Relaxed surfaces of Sr8Mn2FeN8 (C2/m)

Miller indices refer to the conventional cell with roughly a = 18.9 Å, b = 5.3 Å, c = 7.6 Å, beta = 106.2°. A slab's termination, or an adsorbate's site, needn't be the most stable one. Unless it was free, the lattice is the bulk crystal's, which may come from another functional.

A (11-1) slab (2 Fe, 4 Mn, 16 N and 16 Sr atoms), relaxed in RPBE:
38
Lattice="9.3607 0 0 -3.7812 9.2001 0 0 0 23.225" pbc="T T F"
Sr 2.636 3.637 7.854
Sr 3.525 7.377 8.05
Sr -1.227 3.036 8.446
N -0.897 5.948 8.4
Sr -0.603 8.635 8.428
N 8.025 0.472 8.743
N 4.417 5.028 9.093
N 4.212 2.063 9.16
Mn 0.518 5.784 9.224
Fe 0.201 0.097 9.566
Mn 5.047 3.487 9.647
N 1.43 7.284 9.657
N 1.025 4.215 9.798
Sr 6.545 6.173 10.179
Sr 6.152 0.665 10.45
N 6.572 3.396 10.464
N -2.032 8.743 10.483
Sr 2.553 1.845 11.205
Sr 2.968 5.672 11.242
Sr -0.477 3.83 11.983
Sr -0.062 7.657 12.02
N 4.523 0.759 12.742
N 5.28 6.106 12.761
Sr 5.7 8.837 12.775
Sr 5.306 3.329 13.046
N 1.466 5.287 13.427
N 1.061 2.218 13.568
Mn 6.805 6.015 13.578
Fe 6.071 0.204 13.659
Mn 1.973 3.718 14.001
N 7.435 4.474 14.132
N -1.721 7.439 14.065
N 3.826 9.03 14.482
Sr 3.094 0.867 14.797
N 3.388 3.554 14.825
Sr 3.718 6.466 14.779
Sr 8.327 2.125 15.175
Sr -0.145 5.865 15.371

A (11-1) slab with CO added as an adsorbate (1 C, 2 Fe, 4 Mn, 16 N, 1 O and 16 Sr atoms, net moment 2 μB), relaxed in RPBE with the first 20 atoms held:
40
Lattice="9.3607 0 0 -3.7812 9.2001 0 0 0 23.225" pbc="T T F"
Sr 2.636 3.637 6.604
Sr 3.525 7.377 6.8
N -0.897 5.948 7.15
Sr -1.227 3.036 7.196
Sr -0.603 8.635 7.178
N 8.025 0.472 7.493
N 4.417 5.028 7.843
N 4.212 2.063 7.91
Mn 0.518 5.784 7.974
Fe 0.201 0.097 8.316
Mn 5.047 3.487 8.397
N 1.43 7.284 8.407
N 1.025 4.215 8.548
Sr 6.545 6.173 8.929
Sr 6.152 0.665 9.2
N 6.572 3.396 9.214
N -2.032 8.743 9.233
Sr 2.553 1.845 9.955
Sr 2.968 5.672 9.992
Sr -0.477 3.83 10.733
Sr -0.095 7.66 10.725
N 4.621 0.758 11.459
N 5.308 6.138 11.583
Sr 5.608 8.814 11.588
Sr 5.372 3.362 11.742
N 1.496 5.145 12.124
N 1.045 2.097 12.342
Fe 6.003 0.307 12.426
Mn 6.867 6.055 12.395
Mn 1.969 3.608 12.742
N 7.479 4.513 12.912
N -1.652 7.522 12.852
Sr 3.101 0.811 13.56
N 3.419 3.441 13.558
Sr 3.896 6.01 13.738
N 3.733 8.89 13.688
Sr 8.309 2.232 13.897
C 2.511 8.459 13.899
Sr 0.048 5.962 14.093
O 1.998 7.546 14.697

A (010) slab (4 Fe, 8 Mn, 32 N and 32 Sr atoms), relaxed in r2SCAN:
76
Lattice="7.5284 0 0 2.2903 17.9995 0 0 0 23.3603" pbc="T T F"
Sr 3.008 1.641 7.651
Sr 6.533 2.975 7.699
Sr 3.286 15.025 7.699
Sr 6.81 16.359 7.651
Fe 0 0 7.769
N 5.753 0.498 7.759
N 1.405 4.155 7.776
Sr 3.724 5.548 7.795
Mn 8.18 5.647 7.828
N 6.521 5.762 7.811
Sr 6.921 8.458 7.763
Sr 2.898 9.541 7.763
N 3.298 12.237 7.811
Mn 1.639 12.353 7.828
Sr 6.095 12.452 7.795
N 8.414 13.844 7.776
N 4.066 17.501 7.759
N 1.592 7.064 7.859
N 8.227 10.936 7.859
Mn 4.343 3.394 10.242
Mn 5.476 14.606 10.242
Sr 5.568 0.534 10.327
N 3.305 1.943 10.261
N 6.078 3.214 10.283
N 3.645 5.02 10.341
N 6.683 8.54 10.305
Fe 4.909 9 10.298
N 3.135 9.459 10.305
N 6.174 12.979 10.341
N 3.74 14.785 10.283
N 6.514 16.057 10.261
Sr 4.251 17.465 10.327
Sr 1.279 3.598 10.369
Sr 6.076 5.971 10.437
Sr 3.742 12.029 10.437
Sr 8.54 14.402 10.369
Sr 1.927 7.26 10.452
Sr 7.892 10.74 10.452
Sr 2.983 1.74 12.908
Sr 6.361 3.029 12.923
Sr 3.457 14.97 12.923
Sr 6.836 16.26 12.908
N 1.265 3.98 13.02
Sr 3.631 5.402 12.991
Sr 6.87 8.466 13.033
Sr 2.949 9.534 13.033
Sr 6.188 12.597 12.991
N 8.554 14.02 13.02
Fe 0 0 13.062
N 5.754 0.459 13.055
Mn 8.095 5.606 13.119
N 6.359 5.786 13.077
N 1.605 7.057 13.099
N 8.214 10.942 13.099
N 3.459 12.214 13.077
Mn 1.724 12.394 13.119
N 4.064 17.54 13.055
N 3.318 1.936 15.501
N 5.917 3.237 15.549
Mn 4.258 3.353 15.532
Mn 5.561 14.647 15.532
N 3.902 14.762 15.549
N 6.501 16.064 15.501
Sr 5.517 0.541 15.597
Sr 1.185 3.452 15.565
N 3.504 4.845 15.584
N 6.685 8.501 15.601
Fe 4.909 9 15.592
N 3.133 9.498 15.601
N 6.314 13.155 15.584
Sr 8.633 14.548 15.565
Sr 4.302 17.458 15.597
Sr 5.905 6.025 15.662
Sr 1.901 7.359 15.709
Sr 7.918 10.641 15.709
Sr 3.914 11.974 15.662

A (11-1) slab (3 Fe, 6 Mn, 24 N and 24 Sr atoms), relaxed in r2SCAN:
57
Lattice="9.2108 0 0 -3.6695 9.0239 0 0 0 27.4454" pbc="T T F"
Sr 2.607 3.557 7.84
Sr 3.51 7.216 8.006
N -0.857 5.806 8.413
Sr -0.501 8.499 8.445
Sr -1.201 2.982 8.465
N 7.921 0.422 8.75
N 4.361 4.973 9.036
N 4.152 1.99 9.109
Mn 0.529 5.653 9.238
Fe 0.244 0.104 9.556
Mn 4.992 3.432 9.59
N 1.452 7.127 9.653
N 1.041 4.092 9.807
Sr 6.474 6.072 10.149
Sr 6.032 0.626 10.388
N 6.492 3.338 10.469
N -1.922 8.58 10.505
Sr 2.476 1.886 11.083
Sr 2.958 5.57 11.146
Sr -0.499 3.752 11.978
Sr -0.025 7.533 12.05
N 4.694 0.714 12.702
N 5.253 6.08 12.654
Sr 5.642 8.761 12.719
Sr 5.237 3.266 12.839
N 1.407 5.212 13.286
N 1.155 2.232 13.355
Mn 6.646 5.942 13.601
Fe 6.153 0.317 13.723
Mn 1.991 3.716 13.844
N -1.729 7.426 14.09
N 7.23 4.447 14.159
Sr 3.4 6.392 14.607
Sr 2.995 0.897 14.727
N 3.943 8.944 14.744
N 3.384 3.578 14.791
Sr -0.549 2.125 15.396
Sr -0.074 5.907 15.468
Sr 5.679 4.088 16.3
Sr -3.05 7.772 16.362
N 1.349 1.078 16.941
N 2.145 6.32 16.977
Sr 6.275 0.008 17.057
Sr 2.163 3.586 17.296
N -1.615 5.566 17.639
N 7.185 2.532 17.792
Fe 2.852 0.53 17.889
Mn 3.645 6.227 17.856
Mn -1.103 4.005 18.207
N 4.485 7.668 18.336
N 4.276 4.686 18.409
N 4.386 0.212 18.696
Sr -0.073 1.159 19
N 0.283 3.852 19.033
Sr 0.627 6.676 18.981
Sr 5.127 2.442 19.439
Sr 6.03 6.101 19.605

A (201) slab (3 Fe, 6 Mn, 24 N and 24 Sr atoms), relaxed in r2SCAN:
57
Lattice="5.3068 0 0 2.6534 13.5635 0 0 0 28.7925" pbc="T T F"
Sr 5.307 1.443 7.722
Sr 5.307 8.226 7.85
N 2.653 8.844 8.029
Sr 5.307 12.237 7.998
N 2.653 1.191 8.149
N 2.653 11.885 8.33
Sr 2.653 3.783 8.55
N 5.307 3.82 8.649
Mn 2.653 10.283 8.868
Fe 5.307 5.495 9.364
Mn 2.653 1.002 9.892
N 5.307 7.195 10.067
Sr 2.653 7.479 10.298
N 5.307 12.929 10.544
N 2.653 10.079 10.654
N 2.653 2.397 10.891
Sr 2.653 12.678 10.878
Sr 5.307 2.735 11.004
Sr 5.307 10.23 11.038
Sr 5.307 6.702 12.605
Sr 2.653 4.172 12.941
Sr 2.653 0.504 12.96
N 2.653 6.828 12.96
N 5.307 0.91 13.079
N 5.307 3.892 13.335
Sr 2.653 9.457 13.393
N 5.307 9.68 13.484
Mn 5.307 2.311 14.06
Fe 5.307 11.265 14.396
Mn 2.653 6.655 14.733
N 5.307 12.85 15.308
Sr 2.653 13.073 15.399
N 2.653 5.074 15.458
N 2.653 8.056 15.713
N 5.307 2.138 15.833
Sr 5.307 8.462 15.832
Sr 5.307 4.794 15.851
Sr 2.653 2.264 16.188
Sr 2.653 6.231 17.789
Sr 5.307 12.3 17.755
N 5.307 6.569 17.901
Sr 2.653 9.851 17.914
N 2.653 12.45 18.139
N 5.307 9.601 18.248
Sr 5.307 1.487 18.495
N 2.653 1.771 18.726
Mn 5.307 7.964 18.9
Fe 2.653 3.471 19.429
Mn 2.653 12.246 19.925
N 2.653 5.146 20.143
Sr 5.307 5.183 20.243
N 2.653 10.644 20.463
N 5.307 7.775 20.643
N 5.307 0.122 20.763
Sr 5.307 10.292 20.794
Sr 2.653 0.74 20.942
Sr 2.653 7.523 21.07

A (110) slab (3 Fe, 6 Mn, 24 N and 24 Sr atoms), relaxed in r2SCAN:
57
Lattice="7.5284 0 0 -2.6191 9.3828 0 0 0 30.384" pbc="T T F"
Sr 2.913 9.368 7.787
N 3.435 1.315 8.277
N 6.036 2.426 8.542
Sr 1.272 2.652 8.626
Mn 4.373 2.614 8.654
N 3.636 4.047 9.105
Sr 6.023 5.139 9.269
Sr 2.045 6.124 9.632
N 2.908 8.429 10.04
Fe 4.723 7.986 10.06
N -1.122 7.444 10.202
Sr 2.96 0.053 10.512
Sr 6.369 1.443 11.013
N 1.281 2.377 11.193
Mn 0.586 3.929 11.642
Sr 3.662 3.66 11.711
N -1.136 4.091 11.74
N 1.643 5.317 12.055
Sr -0.639 6.638 12.547
Sr 2.921 7.634 12.767
N 0.688 8.994 13.179
N 6.035 0.816 13.55
Mn 4.333 0.988 13.616
Sr 1.271 1.186 13.627
N 3.607 2.502 14.074
Sr 6.041 3.499 14.357
Sr 1.897 4.716 14.693
N -0.848 5.94 15.11
Fe 4.909 6.381 15.192
N 3.138 6.823 15.274
Sr 0.393 8.047 15.691
Sr 3.778 9.263 16.027
N 1.302 0.878 16.31
Sr 3.639 2.194 16.757
Mn 0.576 2.392 16.768
N 6.403 2.564 16.834
N 1.602 3.769 17.205
Sr -0.63 5.128 17.617
Sr 2.929 6.125 17.837
N 0.648 7.445 18.329
N 3.426 8.671 18.644
Mn 1.704 8.833 18.742
Sr -1.371 9.102 18.673
N 3.628 1.002 19.191
Sr 6.069 1.937 19.371
Sr 1.95 3.327 19.872
N 3.412 5.318 20.182
N -0.618 4.333 20.344
Fe 5.096 4.777 20.324
Sr 0.245 6.639 20.752
Sr 3.796 7.623 21.115
N -1.345 8.715 21.279
Mn 0.536 0.766 21.73
Sr 3.638 0.728 21.758
N 6.401 0.954 21.842
N 1.474 2.065 22.107
Sr -0.623 3.395 22.597
